Relaxed surfaces of ThCa3N3 (Pm-3m)

Miller indices refer to the conventional cell with roughly a = 5.0 Å. A slab's termination, or an adsorbate's site, needn't be the most stable one. Unless it was free, the lattice is the bulk crystal's, which may come from another functional.

A (100) slab with Ca2 beyond the crystal's formula (Ca14N12Th4, net moment 3.9 μB), relaxed in r2SCAN+rVV10:
30
Lattice="5.0276 0 0 0 10.0553 0 0 0 25.6753" pbc="T T F"
Ca 0 2.328 7.732
Ca 0 7.727 7.732
Ca 2.514 0 7.828
N 0 0 7.954
N 0 2.589 10.152
Ca 2.514 2.609 10.172
Ca 2.514 7.446 10.172
N 0 7.466 10.152
Th 0 0 10.315
N 2.514 0 10.265
Th 0 5.028 10.415
N 2.514 5.028 10.532
N 0 0 12.838
Ca 2.514 0 12.838
Ca 0 2.49 12.838
N 0 5.028 12.838
Ca 2.514 5.028 12.838
Ca 0 7.565 12.838
N 2.514 5.028 15.143
Th 0 5.028 15.261
Th 0 0 15.36
N 2.514 0 15.41
N 0 2.589 15.524
Ca 2.514 2.609 15.503
Ca 2.514 7.446 15.503
N 0 7.466 15.524
N 0 0 17.721
Ca 2.514 0 17.847
Ca 0 2.328 17.943
Ca 0 7.727 17.943

A (100) slab with Ca2N beyond the crystal's formula (Ca8N7Th2, net moment 2.8 μB), relaxed in r2SCAN+rVV10:
17
Lattice="5.0276 0 0 0 5.0276 0 0 0 25.6753" pbc="T T F"
Ca 2.514 0 7.832
Ca 0 2.514 7.832
N 0 0 7.943
Th 0 0 10.308
N 2.514 0 10.285
N 0 2.514 10.285
Ca 2.514 2.514 10.321
N 0 0 12.838
Ca 2.514 0 12.838
Ca 0 2.514 12.838
Th 0 0 15.367
N 2.514 0 15.39
N 0 2.514 15.39
Ca 2.514 2.514 15.355
N 0 0 17.732
Ca 2.514 0 17.843
Ca 0 2.514 17.843

A (100) slab with CaN2Th beyond the crystal's formula (Ca7N8Th3, net moment 1.9 μB), relaxed in r2SCAN+rVV10:
18
Lattice="5.0276 0 0 0 5.0276 0 0 0 25.6753" pbc="T T F"
Ca 2.514 2.514 7.644
Th 0 0 7.911
N 2.514 0 7.955
N 0 2.514 7.955
N 0 0 10.274
Ca 2.514 0 10.322
Ca 0 2.514 10.322
Th 0 0 12.838
N 2.514 0 12.838
N 0 2.514 12.838
Ca 2.514 2.514 12.838
N 0 0 15.402
Ca 2.514 0 15.354
Ca 0 2.514 15.354
N 2.514 0 17.72
N 0 2.514 17.72
Th 0 0 17.764
Ca 2.514 2.514 18.031
